Relaxed structures: Mg2Al2S3Te2

Biaxial strain was applied to Mg2Al2S3Te2 in the (0001) plane. Positive strain is tensile. Indices refer to the conventional cell of the ordered crystal (P-3m1). The atoms and the rest of the lattice relaxed, so that the only stress is the imposed one.

Mg2Al2S3Te2 (P-3m1), relaxed in optB86b-vdW (VASP):
{"group": "P-3m1", "cell": {"a": 3.947, "c": 16.027}, "sites": [["Al", "2d", "1/3", "2/3", 0.6935], ["Mg", "2d", "1/3", "2/3", 0.0917], ["S", "1a", 0, 0, 0], ["S", "2d", "1/3", "2/3", 0.8297], ["Te", "2d", "1/3", "2/3", 0.3896]]}

Mg2Al2S3Te2 (P-3m1), -0.8% biaxial strain in the (0001) plane, relaxed in HSE06+D3 (VASP):
{"group": "P-3m1", "cell": {"a": 3.897, "c": 16.168}, "sites": [["Al", "2d", "1/3", "2/3", 0.6973], ["Mg", "2d", "1/3", "2/3", 0.0907], ["S", "1a", 0, 0, 0], ["S", "2d", "1/3", "2/3", 0.831], ["Te", "2d", "1/3", "2/3", 0.3843]]}

Mg2Al2S3Te2 (P-3m1), -0.8% biaxial strain in the (0001) plane, relaxed in rVV10 (our DFT code):
{"group": "P-3m1", "cell": {"a": 3.954, "c": 16.154}, "sites": [["Al", "2d", "1/3", "2/3", 0.6933], ["Mg", "2d", "1/3", "2/3", 0.0923], ["S", "1a", 0, 0, 0], ["S", "2d", "1/3", "2/3", 0.8288], ["Te", "2d", "1/3", "2/3", 0.3898]]}

Mg2Al2S3Te2 (P-3m1), -0.8% biaxial strain in the (0001) plane, relaxed in r2SCAN+D3(BJ) (our DFT code):
{"group": "P-3m1", "cell": {"a": 3.899, "c": 16.097}, "sites": [["Al", "2d", "1/3", "2/3", 0.695], ["Mg", "2d", "1/3", "2/3", 0.0913], ["S", "1a", 0, 0, 0], ["S", "2d", "1/3", "2/3", 0.8295], ["Te", "2d", "1/3", "2/3", 0.3869]]}

Mg2Al2S3Te2 (P-3m1), -0.8% biaxial strain in the (0001) plane, relaxed in optB86b-vdW (VASP):
{"group": "P-3m1", "cell": {"a": 3.916, "c": 16.087}, "sites": [["Al", "2d", "1/3", "2/3", 0.6937], ["Mg", "2d", "1/3", "2/3", 0.0917], ["S", "1a", 0, 0, 0], ["S", "2d", "1/3", "2/3", 0.8293], ["Te", "2d", "1/3", "2/3", 0.3901]]}

Mg2Al2S3Te2 (P-3m1), -1.6% biaxial strain in the (0001) plane, relaxed in HSE06+D3 (VASP):
{"group": "P-3m1", "cell": {"a": 3.866, "c": 16.216}, "sites": [["Al", "2d", "1/3", "2/3", 0.6973], ["Mg", "2d", "1/3", "2/3", 0.0907], ["S", "1a", 0, 0, 0], ["S", "2d", "1/3", "2/3", 0.8305], ["Te", "2d", "1/3", "2/3", 0.385]]}

Mg2Al2S3Te2 (P-3m1), -1.6% biaxial strain in the (0001) plane, relaxed in rVV10 (our DFT code):
{"group": "P-3m1", "cell": {"a": 3.922, "c": 16.219}, "sites": [["Al", "2d", "1/3", "2/3", 0.6936], ["Mg", "2d", "1/3", "2/3", 0.0922], ["S", "1a", 0, 0, 0], ["S", "2d", "1/3", "2/3", 0.8285], ["Te", "2d", "1/3", "2/3", 0.3901]]}

Mg2Al2S3Te2 (P-3m1), -1.6% biaxial strain in the (0001) plane, relaxed in r2SCAN+D3(BJ) (our DFT code):
{"group": "P-3m1", "cell": {"a": 3.868, "c": 16.151}, "sites": [["Al", "2d", "1/3", "2/3", 0.6952], ["Mg", "2d", "1/3", "2/3", 0.0912], ["S", "1a", 0, 0, 0], ["S", "2d", "1/3", "2/3", 0.8291], ["Te", "2d", "1/3", "2/3", 0.3875]]}

Mg2Al2S3Te2 (P-3m1), -1.6% biaxial strain in the (0001) plane, relaxed in optB86b-vdW (VASP):
{"group": "P-3m1", "cell": {"a": 3.884, "c": 16.147}, "sites": [["Al", "2d", "1/3", "2/3", 0.6939], ["Mg", "2d", "1/3", "2/3", 0.0916], ["S", "1a", 0, 0, 0], ["S", "2d", "1/3", "2/3", 0.8289], ["Te", "2d", "1/3", "2/3", 0.3905]]}

Mg2Al2S3Te2 (P-3m1), -2.4% biaxial strain in the (0001) plane, relaxed in HSE06+D3 (VASP):
{"group": "P-3m1", "cell": {"a": 3.834, "c": 16.27}, "sites": [["Al", "2d", "1/3", "2/3", 0.6973], ["Mg", "2d", "1/3", "2/3", 0.0907], ["S", "1a", 0, 0, 0], ["S", "2d", "1/3", "2/3", 0.83], ["Te", "2d", "1/3", "2/3", 0.3856]]}

Mg2Al2S3Te2 (P-3m1), -2.4% biaxial strain in the (0001) plane, relaxed in rVV10 (our DFT code):
{"group": "P-3m1", "cell": {"a": 3.891, "c": 16.282}, "sites": [["Al", "2d", "1/3", "2/3", 0.6938], ["Mg", "2d", "1/3", "2/3", 0.0922], ["S", "1a", 0, 0, 0], ["S", "2d", "1/3", "2/3", 0.8281], ["Te", "2d", "1/3", "2/3", 0.3904]]}

Mg2Al2S3Te2 (P-3m1), -2.4% biaxial strain in the (0001) plane, relaxed in r2SCAN+D3(BJ) (our DFT code):
{"group": "P-3m1", "cell": {"a": 3.836, "c": 16.208}, "sites": [["Al", "2d", "1/3", "2/3", 0.6953], ["Mg", "2d", "1/3", "2/3", 0.0912], ["S", "1a", 0, 0, 0], ["S", "2d", "1/3", "2/3", 0.8287], ["Te", "2d", "1/3", "2/3", 0.3879]]}

Mg2Al2S3Te2 (P-3m1), -2.4% biaxial strain in the (0001) plane, relaxed in optB86b-vdW (VASP):
{"group": "P-3m1", "cell": {"a": 3.852, "c": 16.206}, "sites": [["Al", "2d", "1/3", "2/3", 0.694], ["Mg", "2d", "1/3", "2/3", 0.0916], ["S", "1a", 0, 0, 0], ["S", "2d", "1/3", "2/3", 0.8284], ["Te", "2d", "1/3", "2/3", 0.391]]}

Mg2Al2S3Te2 (P-3m1), -2.4% biaxial strain in the (0001) plane, other dimensions held, relaxed in HSE06+D3 (VASP):
{"group": "P-3m1", "cell": {"a": 3.834, "c": 16.12}, "sites": [["Al", "2d", "1/3", "2/3", 0.6952], ["Mg", "2d", "1/3", "2/3", 0.0912], ["S", "1a", 0, 0, 0], ["S", "2d", "1/3", "2/3", 0.829], ["Te", "2d", "1/3", "2/3", 0.3882]]}

Mg2Al2S3Te2 (P-3m1), -2.4% biaxial strain in the (0001) plane, other dimensions held, relaxed in rVV10 (our DFT code):
{"group": "P-3m1", "cell": {"a": 3.891, "c": 16.093}, "sites": [["Al", "2d", "1/3", "2/3", 0.6918], ["Mg", "2d", "1/3", "2/3", 0.0927], ["S", "1a", 0, 0, 0], ["S", "2d", "1/3", "2/3", 0.8274], ["Te", "2d", "1/3", "2/3", 0.393]]}

Mg2Al2S3Te2 (P-3m1), -2.4% biaxial strain in the (0001) plane, other dimensions held, relaxed in r2SCAN+D3(BJ) (our DFT code):
{"group": "P-3m1", "cell": {"a": 3.836, "c": 16.037}, "sites": [["Al", "2d", "1/3", "2/3", 0.6932], ["Mg", "2d", "1/3", "2/3", 0.0917], ["S", "1a", 0, 0, 0], ["S", "2d", "1/3", "2/3", 0.8278], ["Te", "2d", "1/3", "2/3", 0.3906]]}

Mg2Al2S3Te2 (P-3m1), -2.4% biaxial strain in the (0001) plane, other dimensions held, relaxed in optB86b-vdW (VASP):
{"group": "P-3m1", "cell": {"a": 3.852, "c": 16.026}, "sites": [["Al", "2d", "1/3", "2/3", 0.6919], ["Mg", "2d", "1/3", "2/3", 0.0921], ["S", "1a", 0, 0, 0], ["S", "2d", "1/3", "2/3", 0.8276], ["Te", "2d", "1/3", "2/3", 0.3937]]}
